Relaxed structures: Im-3m W(111) on R3m InSe(0001)

3 cells of W(111) on 4 of InSe(0001), with [11-2] along [1-210]; the film is strained by +4.0% and +4.0% in the plane and −2.3% along its normal. The learned potential PET-MAD placed the film on the substrate, for up to three pairs of terminations. DFT then relaxed up to 6 Å on each side of the interface, with the rest of the substrate held and the rest of the film rigid, and the same atoms of each slab alone.

The interface (In24Se24W39), relaxed in r2SCAN+rVV10:
87
Lattice="8.044 0 0 -4.022 6.9663 0 0 0 48" pbc="T T F"
Se 0.005 0.006 6.727
Se 4.027 0.006 6.727
Se -2.006 3.489 6.727
Se 2.016 3.489 6.727
In 0.005 2.328 8
In 4.027 2.328 8
In -2.006 5.812 8
In 2.016 5.812 8
In 0 2.322 10.796
In 4.022 2.322 10.796
In -2.011 5.805 10.796
In 2.011 5.805 10.796
Se 0 0 12.066
Se 4.022 0 12.066
Se -2.011 3.483 12.066
Se 2.011 3.483 12.066
Se 0 2.322 15.17
Se 4.022 2.322 15.17
Se -2.011 5.805 15.17
Se 2.011 5.805 15.17
In 2.011 1.161 16.44
In 6.033 1.161 16.44
In 0 4.644 16.44
In 4.022 4.644 16.44
In 2.011 1.161 19.228
In 6.033 1.161 19.228
In 0 4.644 19.228
In 4.022 4.644 19.228
Se 0 2.322 20.498
Se 4.022 2.322 20.498
Se -2.011 5.805 20.498
Se 2.011 5.805 20.498
Se 2.011 1.161 23.603
Se 6.033 1.161 23.603
Se 0 4.644 23.603
Se 4.022 4.644 23.603
In 6 3.47 24.846
In 4.011 0.002 24.917
In 4.016 6.934 24.884
In 1.997 3.496 24.964
In 3.925 2.223 27.041
In 1.44 5.595 27.107
In -1.16 3.888 27.54
In 0.769 0.102 27.709
Se 6.466 1.272 28.527
Se 4.947 4.711 29.378
Se 2.632 1.173 29.45
Se 0.845 4.749 29.654
W 6.863 1.331 30.968
W 2.858 3.628 30.971
W -1.151 5.954 30.995
W 1.456 1.319 31.789
W 5.539 3.61 31.777
W 1.561 6.047 31.793
W 4.223 1.336 32.599
W 0.149 3.615 32.601
W 4.181 6.005 32.594
W 6.874 1.343 33.545
W 2.843 3.666 33.471
W -1.163 5.987 33.489
W 1.51 1.331 34.412
W 5.524 3.659 34.4
W 1.506 5.976 34.405
W 4.178 1.341 35.248
W 0.171 3.668 35.243
W 4.195 5.972 35.246
W 6.866 1.333 36.162
W 2.844 3.655 36.162
W -1.178 5.978 36.162
W 1.504 1.332 37.079
W 5.526 3.654 37.079
W 1.504 5.976 37.079
W 4.187 1.331 37.955
W 0.165 3.653 37.955
W 4.187 5.975 37.955
W 6.868 1.33 38.84
W 2.846 3.652 38.84
W -1.176 5.974 38.84
W 1.507 1.327 39.82
W 5.529 3.649 39.82
W 1.507 5.972 39.82
W 4.19 1.329 40.551
W 0.168 3.651 40.551
W 4.19 5.973 40.551
W 6.868 1.328 41.261
W 2.846 3.65 41.261
W -1.176 5.972 41.261

The strained slab of Im-3m W(111) alone (W39), relaxed in r2SCAN+rVV10:
39
Lattice="8.044 0 0 -4.022 6.9663 0 0 0 24" pbc="T T F"
W 6.844 1.314 6.913
W 2.822 3.637 6.913
W -1.2 5.959 6.913
W 1.484 1.319 7.619
W 5.506 3.641 7.619
W 1.484 5.963 7.619
W 4.172 1.331 8.306
W 0.15 3.653 8.306
W 4.172 5.975 8.306
W 6.852 1.327 9.336
W 2.83 3.649 9.336
W -1.192 5.971 9.336
W 1.483 1.317 10.192
W 5.505 3.639 10.192
W 1.484 5.961 10.192
W 4.165 1.317 11.066
W 0.143 3.639 11.066
W 4.165 5.961 11.066
W 6.842 1.309 11.992
W 2.82 3.631 11.992
W -1.202 5.954 11.992
W 1.48 1.308 12.909
W 5.502 3.63 12.909
W 1.48 5.952 12.909
W 4.163 1.307 13.785
W 0.141 3.629 13.785
W 4.163 5.951 13.785
W 6.844 1.306 14.669
W 2.822 3.628 14.669
W -1.2 5.95 14.669
W 1.483 1.303 15.649
W 5.505 3.626 15.649
W 1.483 5.948 15.649
W 4.166 1.305 16.381
W 0.144 3.627 16.381
W 4.166 5.949 16.381
W 6.844 1.304 17.091
W 2.822 3.626 17.091
W -1.2 5.948 17.091
